Relaxed structures: SrLa2S2F4

In SrLa2S2F4, one La atom in 10 was replaced by Ba or Hf. All runs used one cell of 45 atoms, in which the atoms and the lattice relaxed.

SrLa2S2F4 (I4/mmm), relaxed in r2SCAN:
{"group": "I4/mmm", "cell": {"a": 4.062, "c": 19.746}, "sites": [["F", "8g", 0, 0.5, 0.0726], ["La", "4e", 0, 0, 0.345], ["S", "4e", 0, 0, 0.1966], ["Sr", "2a", 0, 0, 0]]}

SrLa2S2F4 (I4/mmm), relaxed in r2SCAN+rVV10:
{"group": "I4/mmm", "cell": {"a": 4.046, "c": 19.653}, "sites": [["F", "8g", 0, 0.5, 0.0724], ["La", "4e", 0, 0, 0.3452], ["S", "4e", 0, 0, 0.1965], ["Sr", "2a", 0, 0, 0]]}

Ba substituting for La in SrLa2S2F4 (I4/mmm), 1 in 10, spin-polarized, relaxed in r2SCAN:
{"group": "I4", "cell": {"a": 9.124, "c": 19.83}, "sites": [["Ba", "2a", 0, 0, 0.1478], ["F", "4b", 0, 0.5, 0.2273], ["F", "4b", 0, 0.5, 0.3732], ["F", "8c", 0.0921, 0.7983, 0.7273], ["F", "8c", 0.0992, 0.8009, 0.3733], ["F", "8c", 0.1008, 0.7987, 0.8719], ["F", "8c", 0.1093, 0.785, 0.231], ["La", "2a", 0, 0, 0.4538], ["La", "8c", 0.1003, 0.3002, 0.9539], ["La", "8c", 0.1018, 0.2992, 0.6461], ["S", "2a", 0, 0, 0.6019], ["S", "2a", 0, 0, 0.9919], ["S", "8c", 0.1019, 0.2997, 0.4963], ["S", "8c", 0.1032, 0.3118, 0.1013], ["Sr", "2a", 0, 0, 0.8005], ["Sr", "8c", 0.0997, 0.3017, 0.2997]]}

Ba substituting for La in SrLa2S2F4 (I4/mmm), 1 in 10, spin-polarized, relaxed in PBEsol:
{"group": "I4", "cell": {"a": 9.024, "c": 19.65}, "sites": [["Ba", "2a", 0, 0, 0.1468], ["F", "4b", 0, 0.5, 0.2269], ["F", "4b", 0, 0.5, 0.3738], ["F", "8c", 0.0925, 0.7985, 0.7267], ["F", "8c", 0.0992, 0.8009, 0.3739], ["F", "8c", 0.101, 0.7986, 0.8724], ["F", "8c", 0.1089, 0.7859, 0.2304], ["La", "2a", 0, 0, 0.4542], ["La", "8c", 0.1002, 0.3002, 0.9543], ["La", "8c", 0.102, 0.2991, 0.6457], ["S", "2a", 0, 0, 0.6011], ["S", "2a", 0, 0, 0.9927], ["S", "8c", 0.1019, 0.2996, 0.4974], ["S", "8c", 0.103, 0.3121, 0.1004], ["Sr", "2a", 0, 0, 0.8006], ["Sr", "8c", 0.0997, 0.3015, 0.2997]]}

Ba substituting for La in SrLa2S2F4 (I4/mmm), 1 in 10, spin-polarized, relaxed in r2SCAN+rVV10:
{"group": "I4", "cell": {"a": 9.087, "c": 19.73}, "sites": [["Ba", "2a", 0, 0, 0.1482], ["F", "4b", 0, 0.5, 0.2274], ["F", "4b", 0, 0.5, 0.373], ["F", "8c", 0.0924, 0.7984, 0.7274], ["F", "8c", 0.0993, 0.8009, 0.3732], ["F", "8c", 0.1008, 0.7988, 0.8718], ["F", "8c", 0.1091, 0.7852, 0.2311], ["La", "2a", 0, 0, 0.4537], ["La", "8c", 0.1002, 0.3001, 0.9537], ["La", "8c", 0.1019, 0.2992, 0.6462], ["S", "2a", 0, 0, 0.6019], ["S", "2a", 0, 0, 0.9922], ["S", "8c", 0.1018, 0.2998, 0.4963], ["S", "8c", 0.103, 0.3114, 0.1013], ["Sr", "2a", 0, 0, 0.8005], ["Sr", "8c", 0.0997, 0.3017, 0.2998]]}

Hf substituting for La in SrLa2S2F4 (I4/mmm), 1 in 10, relaxed in r2SCAN:
45
Lattice="-8.0732 4.0393 0 -4.0408 -8.0869 0 6.057 2.0238 9.8367" pbc="T T T"
F -3.997 -6.056 1.388
F -10.1 -4.045 1.415
F -2.01 -4.025 1.441
F -8.076 -2.018 1.436
F -4.043 -2.021 1.414
F -6.077 -0.017 1.441
F -8.084 2.015 1.436
F -4.09 2.014 1.388
F -6.079 -4.081 1.491
F -2.008 0.039 1.491
La -2.023 -6.064 3.052
La -6.075 -2.025 3.058
La -2.011 -2.017 3.058
La -6.064 2.022 3.052
La -2.023 2.022 3.063
S -4.047 -4.017 3.873
S -0.007 -4.041 3.948
S -4.039 -0.025 3.873
S 0.03 0.014 3.893
S -4.076 4.031 3.893
S -1.87 -5.892 6.037
S -1.862 -2.156 6.043
S 1.857 -2.189 6.037
S -6.224 -1.887 6.043
S -2.023 2.022 5.962
Hf -0.007 -4.041 6.569
La -4.063 -4.027 6.714
La -4.024 -0.015 6.714
La 0.013 0.028 6.806
La -4.059 4.017 6.806
F -1.313 -4.036 8.33
F 1.3 -4.046 8.33
F 2.014 0.003 8.341
F -4.043 -2.021 8.389
F -2.151 0.04 8.38
F -4.108 1.934 8.408
F 0.062 2.111 8.408
F -1.895 4.005 8.38
F -0.037 -1.503 8.629
F 4.065 1.508 8.629
Sr 1.992 -6.061 9.811
Sr -2.005 -2.02 9.811
Sr 1.957 -2.015 9.813
Sr -2.023 2.022 9.807
Sr 2.07 2.02 9.813

Hf substituting for La in SrLa2S2F4 (I4/mmm), 1 in 10, relaxed in PBEsol:
45
Lattice="-7.9793 3.9957 0 -3.9928 -7.9976 0 5.986 2.001 9.766" pbc="T T T"
F -3.958 -5.991 1.391
F -9.982 -3.999 1.417
F -1.985 -3.982 1.441
F -7.983 -1.994 1.435
F -3.996 -1.998 1.415
F -6.007 -0.015 1.441
F -7.988 1.992 1.435
F -4.034 1.994 1.391
F -6.007 -4.028 1.489
F -1.985 0.031 1.489
La -2 -5.997 3.041
La -6.004 -2.002 3.048
La -1.988 -1.994 3.048
La -5.992 2 3.041
La -1.999 2 3.054
S -3.998 -3.976 3.856
S -0.006 -3.996 3.931
S -3.994 -0.021 3.856
S 0.027 0.01 3.878
S -4.026 3.991 3.878
S -1.999 2 5.911
S -1.854 -5.833 5.974
S 1.841 -2.16 5.974
S -1.844 -2.127 5.98
S -6.147 -1.87 5.98
Hf -0.006 -3.996 6.522
La -4.014 -3.981 6.661
La -3.977 -0.016 6.661
La 0.014 0.027 6.747
La -4.013 3.973 6.747
F -1.331 -3.991 8.262
F 1.318 -4.002 8.262
F -3.996 -1.998 8.321
F -2.11 0.039 8.31
F 1.99 0.003 8.279
F -4.062 1.908 8.338
F 0.063 2.093 8.338
F -1.889 3.961 8.31
F -0.033 -1.529 8.535
F 4.013 1.534 8.535
Sr -1.981 -1.996 9.745
Sr 1.937 -1.993 9.75
Sr -1.999 2 9.738
Sr 2.043 1.998 9.75
Sr 5.962 2.001 9.745

Hf substituting for La in SrLa2S2F4 (I4/mmm), 1 in 10, relaxed in r2SCAN+rVV10:
45
Lattice="-8.0402 4.0248 0 -4.022 -8.0535 0 6.0311 2.0143 9.7915" pbc="T T T"
F -3.981 -6.032 1.384
F -10.057 -4.026 1.406
F -2.002 -4.01 1.432
F -8.041 -2.008 1.426
F -4.026 -2.012 1.406
F -6.05 -0.014 1.432
F -8.051 2.009 1.426
F -4.07 2.008 1.384
F -6.052 -4.061 1.478
F -2 0.037 1.478
La -2.013 -6.039 3.036
La -6.048 -2.016 3.041
La -2.004 -2.008 3.041
La -6.039 2.015 3.036
La -2.015 2.015 3.046
S -4.028 -4.001 3.855
S -0.006 -4.024 3.93
S -4.023 -0.023 3.855
S 0.028 0.013 3.874
S -4.058 4.017 3.874
S -2.015 2.015 5.937
S -1.866 -5.872 6.011
S 1.854 -2.177 6.011
S -1.856 -2.144 6.015
S -6.196 -1.88 6.015
Hf -0.006 -4.024 6.546
La -4.043 -4.008 6.69
La -4.009 -0.016 6.69
La 0.014 0.031 6.776
La -4.044 3.998 6.776
F -1.317 -4.02 8.3
F 1.306 -4.029 8.3
F -2.131 0.037 8.345
F 2.005 0.002 8.316
F -1.899 3.992 8.345
F -4.026 -2.012 8.355
F -4.087 1.923 8.373
F 0.057 2.106 8.373
F -0.033 -1.524 8.573
F 4.044 1.528 8.573
Sr 1.984 -6.035 9.764
Sr -1.996 -2.014 9.764
Sr 1.952 -2.01 9.769
Sr -2.015 2.015 9.763
Sr 2.059 2.015 9.769

Hf substituting for La in SrLa2S2F4 (I4/mmm), 1 in 10, relaxed in HSE06:
45
Lattice="-8.0552 4.0302 0 -4.0331 -8.0714 0 6.0441 2.0206 9.8652" pbc="T T T"
F -3.987 -6.044 1.396
F -10.079 -4.038 1.434
F -4.035 -2.018 1.426
F -4.083 2.009 1.396
F -6.066 -4.076 1.509
F -2.004 -4.016 1.458
F -8.059 -2.014 1.453
F -6.066 -0.019 1.458
F -2.003 0.041 1.509
F -8.066 2.009 1.453
La -2.02 -6.053 3.071
La -6.063 -2.022 3.079
La -2.007 -2.013 3.079
La -6.05 2.017 3.071
La -2.018 2.018 3.081
S -4.038 -4.011 3.889
S -4.031 -0.025 3.889
S 0.029 0.013 3.916
S -4.065 4.023 3.916
S -0.007 -4.033 3.967
S -1.874 -5.888 6.036
S 1.86 -2.178 6.036
S -1.863 -2.147 6.046
S -6.207 -1.889 6.046
S -2.018 2.018 5.968
Hf -0.007 -4.033 6.579
La -4.056 -4.017 6.717
La -4.014 -0.018 6.717
La 0.013 0.025 6.819
La -4.049 4.012 6.819
F -1.316 -4.029 8.337
F 1.302 -4.037 8.337
F 2.009 0.003 8.348
F -4.035 -2.018 8.415
F -2.157 0.045 8.396
F -4.106 1.933 8.428
F 0.069 2.104 8.428
F -1.88 3.991 8.396
F -0.041 -1.487 8.656
F 4.06 1.493 8.656
Sr -2.003 -2.011 9.842
Sr 1.951 -2.007 9.843
Sr -2.018 2.018 9.835
Sr 2.068 2.013 9.843
Sr 6.022 2.017 9.842
